Relaxed structures from a DFT study of interstitial N at the metastable form of the coincidence interface of Si-terminated NiSi2(111) with N-terminated TiN(111)

They can include metastable forms and reference structures, such as a clean host or a free molecule. Learned potentials proposed many of the starting structures, and made any amorphous part.

A periodic cell (N49Ni36Si72Ti36), relaxed in r2SCAN with the first 45 atoms held:
193
Lattice="9.52 3.2978 0 -7.616 6.5957 0 -0.0978 -0.2688 24.8727" pbc="T T T"
Ti 0.23 1.734 19.207
Ti 2.212 3.739 19.192
Ti -0.53 4.455 19.18
Ti 3.134 1.023 19.334
Ti -2.58 2.3 19.33
Ti -3.425 4.989 19.309
Ti -6.394 5.539 19.324
Ti 4.136 5.991 19.331
Ti 1.374 6.605 19.339
Ti 7.956 2.834 19.395
Ti 5.018 3.283 19.395
Ti -1.523 7.114 19.366
N 4.733 1.567 20.428
N 1.815 2.122 20.371
N -0.968 2.896 20.363
N 6.617 3.94 20.432
N 1.079 4.915 20.362
N 0.097 7.712 20.428
N 0.018 0.171 20.532
N 3.673 4.339 20.528
N -1.768 5.422 20.497
N -3.869 3.402 20.581
N -4.79 5.954 20.581
N 2.978 7.175 20.591
Si -5.063 4.414 21.464
Si 0.92 1.249 21.676
Si -1.271 4.122 21.666
Si 2.285 4.577 21.665
Si 6.45 4.294 22.107
Si 0.495 7.688 22.103
Si -3.096 7.839 22.106
Ni -3.22 3.271 22.644
Ni -4.995 6.576 22.648
Ni 2.54 6.683 22.647
Ni 0.652 3.313 22.863
Ni 8.339 3.252 22.881
Ni 4.474 3.402 22.885
Ni -1.339 6.583 22.905
Si -1.232 2.18 23.397
Si 2.574 2.246 23.407
Si 0.606 5.511 23.41
Si 6.363 2.216 23.459
Si -3.17 5.428 23.485
Si 4.391 5.565 23.486
Si 2.633 8.836 23.491
Si -3.085 3.556 0.074
Si -4.919 6.837 0.079
Si 2.67 6.911 0.079
Si 0.768 3.571 0.198
Si 4.539 3.61 0.214
Si 8.435 3.574 0.214
Si -1.162 6.818 0.228
Ni 2.681 2.417 0.927
Ni -1.177 2.486 0.919
Ni 6.477 2.471 0.92
Ni 0.8 5.798 0.934
Ni -3.06 5.719 0.984
Ni 4.544 5.801 0.975
Ni 2.716 9.071 0.988
Si 0.754 1.383 1.692
Si 2.663 4.642 1.685
Si -1.116 4.667 1.692
Si 6.463 4.679 1.685
Si -3.036 7.937 1.698
Si 0.784 7.98 1.7
Si -4.945 4.661 1.752
Si 2.686 2.429 3.25
Si -1.14 2.464 3.245
Si 6.489 2.457 3.256
Si -3.04 5.731 3.284
Si 0.788 5.768 3.256
Si 4.574 5.761 3.273
Si 2.7 9.051 3.288
Ni 0.761 1.373 4.025
Ni 2.67 4.617 4.006
Ni -1.1 4.658 4.026
Ni 6.489 4.656 4.008
Ni -3.021 7.932 4.031
Ni 0.782 7.966 4.033
Ni -4.933 4.638 4.078
Si -3.013 3.548 4.809
Si 0.778 3.544 4.849
Si 4.596 3.545 4.779
Si 8.388 3.562 4.818
Si -4.948 6.845 4.796
Si -1.11 6.849 4.813
Si 2.677 6.821 4.795
Si 0.77 1.344 6.39
Si -4.933 4.611 6.389
Si -1.096 4.636 6.383
Si 2.679 4.599 6.354
Si 6.504 4.636 6.351
Si -3.013 7.924 6.366
Si 0.788 7.934 6.379
Ni -2.997 3.534 7.101
Ni 4.613 3.531 7.062
Ni 8.388 3.543 7.121
Ni -4.947 6.814 7.08
Ni -1.101 6.831 7.117
Ni 2.681 6.772 7.068
Ni 0.779 3.527 7.195
Si 2.729 2.428 7.869
Si 6.502 2.439 7.935
Si -3.02 5.749 7.866
Si 4.613 5.705 7.9
Si 2.669 8.976 7.904
Si -1.139 2.401 8.031
Si 0.77 5.718 7.982
Si 2.678 6.658 9.44
Si -2.939 3.626 9.484
Si 4.715 3.556 9.527
Si -1.128 6.839 9.544
Si -4.951 6.954 9.47
Si 0.694 3.459 9.615
Si 8.372 3.526 9.6
Ni 2.854 2.505 10.081
Ni -3.091 5.878 10.094
Ni 0.76 1.265 10.212
Ni 6.537 2.394 10.164
Ni 4.742 5.734 10.154
Ni 2.572 8.775 10.153
Ni 0.678 5.738 10.26
Ni -1.257 2.522 10.383
Si -4.878 4.65 10.55
N 1.864 4.137 10.706
Si -2.966 8.056 11.185
Si 6.54 4.391 11.306
Si -1.417 4.908 11.309
Si 0.511 7.813 11.298
Si 0.234 1.727 12.249
Si 2.102 3.988 12.338
Si -6.311 5.565 12.287
Si 4.209 6.104 12.271
N 4.712 1.626 12.966
N 1.779 2.374 13.038
N 3.639 4.545 13.025
N -1.816 5.372 12.999
N 0.127 7.731 13.039
N 0.141 0.107 13.103
N 6.627 3.945 13.053
N 2.99 7.227 13.089
N -0.868 2.661 13.247
N -3.934 3.254 13.249
N -4.89 6.053 13.211
N 1.024 4.931 13.276
Ti 6.333 2.181 14.145
Ti -3.189 6.573 14.111
Ti -2.259 3.801 14.182
Ti -0.309 6.068 14.158
Ti -1.366 1.07 14.336
Ti 3.55 2.704 14.287
Ti 5.402 4.882 14.363
Ti 1.541 8.282 14.368
Ti 1.634 0.622 14.471
Ti 0.572 3.349 14.48
Ti -5.032 4.441 14.479
Ti 2.512 5.593 14.495
N -1.577 7.153 15.446
N 3.242 1.101 15.54
N 5.077 3.264 15.537
N -0.663 4.441 15.539
N -3.441 4.961 15.534
N 0.3 1.658 15.607
N -2.564 2.192 15.557
N 7.903 2.752 15.554
N 2.253 3.858 15.587
N -6.354 5.539 15.624
N 4.124 6.054 15.634
N 1.242 6.654 15.578
Ti -1.908 5.51 16.731
Ti 0.007 0.023 16.835
Ti 4.77 1.643 16.773
Ti 1.938 2.215 16.813
Ti -0.972 2.742 16.798
Ti -3.826 3.293 16.823
Ti 6.639 3.834 16.826
Ti 3.821 4.413 16.832
Ti 0.959 5 16.805
Ti -4.714 6.063 16.811
Ti 0.029 7.724 16.81
Ti 2.868 7.205 16.866
N 1.585 0.554 18.035
N 3.533 2.703 18.048
N 0.634 3.314 17.965
N -2.222 3.892 18.015
N 2.568 5.511 18.038
N -0.289 6.107 18.037
N -1.331 1.117 18.056
N 6.349 2.203 18.112
N -5.06 4.423 18.082
N 5.391 4.934 18.085
N -3.133 6.605 18.062
N 1.573 8.283 18.091

A periodic cell (N49Ni36Si72Ti36), relaxed in r2SCAN with the first 45 atoms held:
193
Lattice="9.52 3.2978 0 -7.616 6.5957 0 -0.0978 -0.2688 24.8727" pbc="T T T"
Ti 0.23 1.734 19.207
Ti 2.212 3.739 19.192
Ti -0.53 4.455 19.18
Ti 3.134 1.023 19.334
Ti -2.58 2.3 19.33
Ti -3.425 4.989 19.309
Ti -6.394 5.539 19.324
Ti 4.136 5.991 19.331
Ti 1.374 6.605 19.339
Ti 7.956 2.834 19.395
Ti 5.018 3.283 19.395
Ti -1.523 7.114 19.366
N 4.733 1.567 20.428
N 1.815 2.122 20.371
N -0.968 2.896 20.363
N 6.617 3.94 20.432
N 1.079 4.915 20.362
N 0.097 7.712 20.428
N 0.018 0.171 20.532
N 3.673 4.339 20.528
N -1.768 5.422 20.497
N -3.869 3.402 20.581
N -4.79 5.954 20.581
N 2.978 7.175 20.591
Si -5.063 4.414 21.464
Si 0.92 1.249 21.676
Si -1.271 4.122 21.666
Si 2.285 4.577 21.665
Si 6.45 4.294 22.107
Si 0.495 7.688 22.103
Si -3.096 7.839 22.106
Ni -3.22 3.271 22.644
Ni -4.995 6.576 22.648
Ni 2.54 6.683 22.647
Ni 0.652 3.313 22.863
Ni 8.339 3.252 22.881
Ni 4.474 3.402 22.885
Ni -1.339 6.583 22.905
Si -1.232 2.18 23.397
Si 2.574 2.246 23.407
Si 0.606 5.511 23.41
Si 6.363 2.216 23.459
Si -3.17 5.428 23.485
Si 4.391 5.565 23.486
Si 2.633 8.836 23.491
Si -3.102 3.574 0.077
Si -4.936 6.86 0.078
Si 2.655 6.929 0.079
Si 0.749 3.593 0.197
Si 4.52 3.637 0.216
Si 8.415 3.594 0.212
Si -1.184 6.84 0.229
Ni 2.659 2.444 0.929
Ni -1.196 2.505 0.919
Ni 6.456 2.493 0.921
Ni 0.78 5.823 0.93
Ni -3.086 5.743 0.983
Ni 4.523 5.828 0.985
Ni 2.695 9.096 0.985
Si 0.734 1.408 1.695
Si -1.141 4.692 1.681
Si 2.639 4.669 1.689
Si 6.439 4.702 1.685
Si -3.062 7.965 1.696
Si 0.765 8.005 1.697
Si -4.971 4.692 1.762
Si -1.174 2.501 3.244
Si 2.648 2.475 3.252
Si 6.453 2.497 3.256
Si -3.083 5.777 3.283
Si 0.753 5.81 3.25
Si 4.535 5.807 3.285
Si 2.664 9.096 3.287
Ni 0.724 1.416 4.032
Ni -1.145 4.703 4.002
Ni 2.625 4.665 4.016
Ni 6.449 4.695 4.006
Ni -3.066 7.978 4.028
Ni 0.748 8.009 4.027
Ni -4.978 4.696 4.096
Si -3.055 3.595 4.79
Si 0.726 3.594 4.844
Si 4.551 3.592 4.782
Si 8.349 3.606 4.819
Si -4.989 6.906 4.823
Si -1.152 6.897 4.79
Si 2.634 6.872 4.807
Si -1.153 4.7 6.349
Si 6.463 4.694 6.349
Si 0.722 1.411 6.404
Si -4.986 4.7 6.405
Si 2.621 4.66 6.37
Si -3.062 8 6.364
Si 0.753 7.998 6.372
Ni -3.048 3.596 7.069
Ni 4.566 3.602 7.064
Ni 8.345 3.598 7.127
Ni 2.643 6.844 7.093
Ni -4.984 6.92 7.123
Ni -1.141 6.899 7.081
Ni 0.701 3.6 7.184
Si -3.057 5.815 7.835
Si 6.441 2.507 7.92
Si 4.564 5.774 7.897
Si 2.631 9.056 7.927
Si -1.17 2.457 8.019
Si 2.681 2.55 7.952
Si 0.729 5.79 7.954
Si -3.061 3.624 9.399
Si 4.575 3.631 9.527
Si 2.567 6.692 9.486
Si -1.228 6.964 9.472
Si -5 7.061 9.534
Si 0.706 3.539 9.641
Si 8.29 3.549 9.597
Ni 6.409 2.471 10.149
Ni -3.144 5.909 10.064
Ni 0.683 1.312 10.209
Ni 2.698 2.7 10.233
Ni 0.588 5.826 10.199
Ni 4.626 5.79 10.162
Ni 2.501 8.822 10.168
Ni -1.404 2.443 10.33
Si -4.95 4.708 10.528
N -0.345 4.158 10.881
Si 4.541 1.56 11.206
Si 0.464 7.891 11.246
Si 6.476 4.394 11.334
Si -1.615 5.14 11.396
Si 2.226 3.851 12.19
Si 0.242 1.697 12.265
Si -6.305 5.549 12.309
Si 4.216 6.105 12.286
N 4.696 1.624 12.986
N 0.126 7.733 13.004
N 0.142 0.084 13.115
N 1.785 2.308 13.101
N 6.63 3.936 13.071
N 3.692 4.527 13.056
N -1.841 5.416 13.066
N 3 7.219 13.097
N -0.871 2.642 13.234
N 1.105 4.885 13.166
N -4.883 6.044 13.23
N -3.918 3.257 13.252
Ti 6.342 2.163 14.14
Ti -0.24 6.052 14.136
Ti -3.184 6.583 14.145
Ti -2.238 3.77 14.199
Ti -1.357 1.056 14.349
Ti 3.542 2.716 14.318
Ti 0.604 3.359 14.426
Ti 5.401 4.878 14.368
Ti 1.543 8.269 14.366
Ti 1.639 0.622 14.478
Ti -5.023 4.437 14.492
Ti 2.525 5.556 14.452
N -1.563 7.144 15.443
N 5.086 3.257 15.547
N -0.65 4.433 15.52
N -3.436 4.955 15.545
N 3.243 1.095 15.557
N 0.301 1.659 15.607
N -2.557 2.189 15.563
N 7.906 2.74 15.555
N 2.254 3.855 15.581
N -6.354 5.529 15.628
N 4.129 6.047 15.636
N 1.253 6.639 15.559
Ti -1.902 5.508 16.728
Ti 0.009 0.007 16.84
Ti 4.772 1.639 16.788
Ti 1.937 2.208 16.812
Ti -0.959 2.746 16.792
Ti -3.819 3.289 16.831
Ti 6.646 3.834 16.826
Ti 3.823 4.414 16.836
Ti 0.959 4.992 16.786
Ti -4.718 6.057 16.825
Ti 0.026 7.717 16.801
Ti 2.86 7.188 16.856
N 1.582 0.551 18.038
N 0.636 3.315 17.965
N -2.218 3.889 18.013
N 2.566 5.504 18.038
N -0.284 6.101 18.032
N -1.326 1.118 18.053
N 6.353 2.2 18.111
N 3.534 2.702 18.051
N -5.064 4.415 18.08
N 5.392 4.931 18.087
N -3.13 6.602 18.063
N 1.574 8.277 18.089

A periodic cell (N49Ni36Si72Ti36), relaxed in r2SCAN with the first 45 atoms held:
193
Lattice="9.52 3.2978 0 -7.616 6.5957 0 -0.0978 -0.2688 24.8727" pbc="T T T"
Ti 0.23 1.734 19.207
Ti 2.212 3.739 19.192
Ti -0.53 4.455 19.18
Ti 3.134 1.023 19.334
Ti -2.58 2.3 19.33
Ti -3.425 4.989 19.309
Ti -6.394 5.539 19.324
Ti 4.136 5.991 19.331
Ti 1.374 6.605 19.339
Ti 7.956 2.834 19.395
Ti 5.018 3.283 19.395
Ti -1.523 7.114 19.366
N 4.733 1.567 20.428
N 1.815 2.122 20.371
N -0.968 2.896 20.363
N 6.617 3.94 20.432
N 1.079 4.915 20.362
N 0.097 7.712 20.428
N 0.018 0.171 20.532
N 3.673 4.339 20.528
N -1.768 5.422 20.497
N -3.869 3.402 20.581
N -4.79 5.954 20.581
N 2.978 7.175 20.591
Si -5.063 4.414 21.464
Si 0.92 1.249 21.676
Si -1.271 4.122 21.666
Si 2.285 4.577 21.665
Si 6.45 4.294 22.107
Si 0.495 7.688 22.103
Si -3.096 7.839 22.106
Ni -3.22 3.271 22.644
Ni -4.995 6.576 22.648
Ni 2.54 6.683 22.647
Ni 0.652 3.313 22.863
Ni 8.339 3.252 22.881
Ni 4.474 3.402 22.885
Ni -1.339 6.583 22.905
Si -1.232 2.18 23.397
Si 2.574 2.246 23.407
Si 0.606 5.511 23.41
Si 6.363 2.216 23.459
Si -3.17 5.428 23.485
Si 4.391 5.565 23.486
Si 2.633 8.836 23.491
Si -3.095 3.56 0.076
Si -4.93 6.846 0.081
Si 2.66 6.915 0.08
Si 0.755 3.581 0.202
Si 4.532 3.622 0.221
Si 8.426 3.576 0.216
Si -1.182 6.824 0.233
Ni 2.669 2.43 0.934
Ni -1.19 2.488 0.922
Ni 6.47 2.477 0.932
Ni 0.785 5.811 0.94
Ni -3.086 5.719 0.991
Ni 4.532 5.816 0.987
Ni 2.708 9.073 0.994
Si 0.742 1.387 1.691
Si -1.134 4.675 1.688
Si 2.649 4.656 1.69
Si 6.446 4.687 1.694
Si -3.05 7.941 1.699
Si 0.777 7.988 1.722
Si -4.965 4.668 1.793
Si 2.668 2.446 3.259
Si -1.161 2.474 3.251
Si 6.478 2.468 3.274
Si -3.074 5.738 3.297
Si 0.769 5.788 3.266
Si 4.55 5.782 3.292
Si 2.684 9.061 3.301
Ni 0.741 1.382 4.017
Ni 2.649 4.642 4.015
Ni -1.128 4.675 4.009
Ni 6.462 4.673 4.02
Ni -3.039 7.938 4.027
Ni 0.776 7.98 4.073
Ni -4.968 4.653 4.153
Si -3.024 3.566 4.828
Si 0.752 3.562 4.832
Si 4.568 3.554 4.778
Si 8.368 3.588 4.836
Si -4.971 6.881 4.829
Si -1.128 6.862 4.82
Si 2.649 6.824 4.873
Si 0.746 1.373 6.385
Si 2.656 4.624 6.37
Si -1.119 4.666 6.364
Si 6.476 4.668 6.369
Si -3.037 7.947 6.366
Si 0.789 7.963 6.431
Si -4.964 4.64 6.472
Ni 4.581 3.539 7.05
Ni -2.99 3.568 7.124
Ni 0.752 3.552 7.136
Ni 8.362 3.599 7.145
Ni -4.968 6.885 7.125
Ni -1.106 6.857 7.121
Ni 2.658 6.766 7.208
Si 6.47 2.473 7.93
Si 4.624 5.718 7.904
Si -3.041 5.798 7.865
Si 2.646 9.046 7.925
Si 2.682 2.511 7.977
Si 0.721 5.703 8.042
Si -1.11 2.45 8.094
Si 4.603 3.541 9.49
Si -2.978 3.671 9.471
Si -1.249 6.911 9.525
Si -5.047 7.022 9.534
Si 0.694 3.534 9.576
Si 8.301 3.563 9.638
Si 2.446 6.715 9.628
Ni 4.805 5.702 10.147
Ni -3.17 5.94 10.091
Ni 0.663 1.328 10.238
Ni 6.443 2.445 10.164
Ni 2.523 8.826 10.178
Ni 2.701 2.643 10.255
Ni 0.423 5.686 10.295
Ni -1.324 2.591 10.439
Si -4.899 4.687 10.577
N 2.909 5.694 10.969
Si 4.552 1.528 11.216
Si 6.503 4.411 11.345
Si -1.53 4.969 11.342
Si 0.432 7.852 11.272
Si 2.359 4.279 11.886
Si 0.328 1.711 12.302
Si -6.316 5.561 12.326
Si 4.144 6.209 12.262
N 4.707 1.63 12.987
N -1.845 5.397 13.027
N 0.12 7.74 13.027
N 0.131 0.08 13.138
N 6.643 3.946 13.072
N 3.74 4.575 13.07
N 1.121 4.877 13.091
N 1.792 2.201 13.213
N -0.856 2.659 13.205
N -4.884 6.044 13.241
N 2.981 7.277 13.186
N -3.944 3.288 13.259
Ti -0.275 6.063 14.126
Ti -3.184 6.57 14.118
Ti 6.328 2.177 14.153
Ti 3.488 2.726 14.241
Ti -2.237 3.786 14.179
Ti -1.343 1.075 14.342
Ti 5.396 4.9 14.338
Ti 0.644 3.379 14.353
Ti 2.508 5.564 14.436
Ti 1.541 8.278 14.379
Ti 1.634 0.616 14.5
Ti -5.025 4.442 14.524
N -1.566 7.148 15.433
N 3.242 1.107 15.544
N 5.069 3.272 15.515
N -0.64 4.431 15.501
N -3.428 4.966 15.548
N 0.295 1.663 15.615
N -2.558 2.199 15.551
N 7.899 2.754 15.557
N 2.249 3.86 15.563
N 4.121 6.049 15.638
N 1.246 6.641 15.56
N -6.363 5.524 15.656
Ti -1.902 5.521 16.724
Ti 4.774 1.643 16.773
Ti 1.926 2.22 16.806
Ti -0.959 2.755 16.783
Ti -3.812 3.291 16.831
Ti 6.643 3.846 16.823
Ti 3.829 4.413 16.821
Ti 0.956 4.988 16.777
Ti -4.717 6.063 16.84
Ti 0.024 7.719 16.8
Ti 0 0.002 16.854
Ti 2.857 7.186 16.868
N 1.581 0.555 18.038
N 3.533 2.703 18.043
N 0.635 3.319 17.962
N -2.216 3.893 18.01
N 2.564 5.498 18.034
N -0.283 6.101 18.029
N -1.327 1.125 18.05
N 6.351 2.204 18.107
N -5.064 4.414 18.082
N 5.39 4.934 18.085
N -3.129 6.606 18.062
N 1.57 8.276 18.095

A periodic cell (N49Ni36Si72Ti36), relaxed in r2SCAN with the first 45 atoms held:
193
Lattice="9.52 3.2978 0 -7.616 6.5957 0 -0.0978 -0.2688 24.8727" pbc="T T T"
Ti 0.23 1.734 19.207
Ti 2.212 3.739 19.192
Ti -0.53 4.455 19.18
Ti 3.134 1.023 19.334
Ti -2.58 2.3 19.33
Ti -3.425 4.989 19.309
Ti -6.394 5.539 19.324
Ti 4.136 5.991 19.331
Ti 1.374 6.605 19.339
Ti 7.956 2.834 19.395
Ti 5.018 3.283 19.395
Ti -1.523 7.114 19.366
N 4.733 1.567 20.428
N 1.815 2.122 20.371
N -0.968 2.896 20.363
N 6.617 3.94 20.432
N 1.079 4.915 20.362
N 0.097 7.712 20.428
N 0.018 0.171 20.532
N 3.673 4.339 20.528
N -1.768 5.422 20.497
N -3.869 3.402 20.581
N -4.79 5.954 20.581
N 2.978 7.175 20.591
Si -5.063 4.414 21.464
Si 0.92 1.249 21.676
Si -1.271 4.122 21.666
Si 2.285 4.577 21.665
Si 6.45 4.294 22.107
Si 0.495 7.688 22.103
Si -3.096 7.839 22.106
Ni -3.22 3.271 22.644
Ni -4.995 6.576 22.648
Ni 2.54 6.683 22.647
Ni 0.652 3.313 22.863
Ni 8.339 3.252 22.881
Ni 4.474 3.402 22.885
Ni -1.339 6.583 22.905
Si -1.232 2.18 23.397
Si 2.574 2.246 23.407
Si 0.606 5.511 23.41
Si 6.363 2.216 23.459
Si -3.17 5.428 23.485
Si 4.391 5.565 23.486
Si 2.633 8.836 23.491
Si -3.098 3.581 0.074
Si -4.931 6.868 0.076
Si 2.661 6.934 0.076
Si 0.754 3.603 0.198
Si 4.529 3.646 0.216
Si 8.426 3.6 0.211
Si -1.18 6.848 0.23
Ni -1.192 2.512 0.914
Ni 2.666 2.456 0.928
Ni 6.467 2.505 0.918
Ni 0.786 5.833 0.933
Ni -3.085 5.75 0.983
Ni 4.53 5.84 0.98
Ni 2.708 9.096 0.983
Si 0.74 1.412 1.679
Si -1.136 4.701 1.674
Si 2.65 4.682 1.687
Si 6.444 4.714 1.686
Si -3.051 7.975 1.688
Si 0.774 8.016 1.702
Si -4.963 4.697 1.778
Si -1.165 2.516 3.238
Si 2.661 2.492 3.249
Si 6.469 2.518 3.253
Si -3.076 5.79 3.284
Si 0.766 5.828 3.255
Si 4.548 5.825 3.282
Si 2.681 9.1 3.285
Ni 0.733 1.42 3.999
Ni -1.134 4.722 3.989
Ni 2.647 4.686 4.016
Ni 6.458 4.721 4.009
Ni -3.044 7.999 4.012
Ni 0.761 8.029 4.036
Ni -4.963 4.703 4.129
Si -3.027 3.614 4.815
Si 0.742 3.604 4.807
Si 4.569 3.608 4.785
Si 8.36 3.633 4.815
Si -4.97 6.934 4.801
Si -1.139 6.913 4.787
Si 2.641 6.885 4.834
Si -1.128 4.722 6.335
Si -3.034 8.026 6.349
Si 0.738 1.425 6.358
Si -4.961 4.711 6.436
Si 2.65 4.683 6.367
Si 6.48 4.729 6.352
Si 0.766 8.027 6.38
Ni -2.995 3.631 7.116
Ni 0.728 3.596 7.109
Ni 4.59 3.614 7.072
Ni 8.357 3.647 7.125
Ni -1.12 6.912 7.079
Ni -4.956 6.967 7.091
Ni 2.639 6.852 7.15
Si -3.052 5.861 7.844
Si 2.67 9.105 7.838
Si 6.471 2.522 7.926
Si 4.632 5.78 7.887
Si 2.676 2.586 7.952
Si 0.722 5.757 7.964
Si -1.133 2.503 8.069
Si 0.652 3.619 9.537
Si -2.983 3.742 9.479
Si 4.611 3.653 9.547
Si 2.669 6.673 9.508
Si -1.263 6.928 9.451
Si -5.04 7.114 9.499
Si 8.299 3.666 9.596
Ni -3.175 6.02 10.073
Ni 2.642 8.953 10.055
Ni 0.672 1.426 10.199
Ni 6.454 2.478 10.17
Ni 2.691 2.782 10.22
Ni 0.499 5.728 10.226
Ni 4.682 5.825 10.165
Ni -1.347 2.637 10.414
Si -4.891 4.753 10.521
N 1.636 7.344 10.725
Si 4.524 1.582 11.209
Si 6.502 4.447 11.337
Si -1.495 4.995 11.29
Si 0.15 7.805 11.397
Si 2.236 3.84 12.198
Si 0.253 1.693 12.265
Si -6.24 5.551 12.315
Si 4.226 6.1 12.287
N 4.698 1.639 12.99
N -1.83 5.382 13.005
N 0.15 0.057 13.073
N 1.794 2.294 13.108
N 6.626 3.94 13.069
N 3.691 4.531 13.053
N 1.083 4.863 13.138
N 3.023 7.233 13.105
N 0.059 7.714 13.101
N -0.866 2.638 13.226
N -3.919 3.255 13.254
N -4.855 6.048 13.252
Ti -3.161 6.575 14.119
Ti 6.315 2.184 14.196
Ti -2.238 3.785 14.18
Ti -0.278 6.01 14.159
Ti -1.366 1.056 14.342
Ti 3.538 2.713 14.33
Ti 0.602 3.341 14.421
Ti 5.398 4.886 14.378
Ti 2.505 5.558 14.433
Ti 1.554 8.263 14.366
Ti 1.641 0.617 14.478
Ti -5.018 4.43 14.509
N -0.653 4.427 15.519
N -3.429 4.954 15.545
N -1.569 7.137 15.454
N 3.243 1.09 15.558
N 0.301 1.652 15.604
N -2.555 2.186 15.561
N 7.91 2.74 15.557
N 5.079 3.26 15.557
N 2.249 3.855 15.578
N -6.357 5.525 15.628
N 4.119 6.044 15.634
N 1.251 6.636 15.561
Ti -1.908 5.504 16.734
Ti 0.008 0.006 16.837
Ti 4.767 1.634 16.796
Ti 1.931 2.209 16.815
Ti -0.958 2.747 16.786
Ti -3.815 3.283 16.834
Ti 6.644 3.829 16.83
Ti 3.828 4.409 16.83
Ti 0.961 4.991 16.783
Ti -4.72 6.053 16.825
Ti 0.027 7.712 16.798
Ti 2.861 7.185 16.857
N 1.581 0.551 18.038
N 0.635 3.315 17.965
N -2.219 3.886 18.015
N 2.565 5.503 18.036
N -0.283 6.099 18.032
N -1.326 1.117 18.053
N 6.352 2.198 18.112
N 3.531 2.699 18.052
N -5.063 4.411 18.08
N 5.392 4.93 18.089
N -3.13 6.6 18.066
N 1.574 8.275 18.088
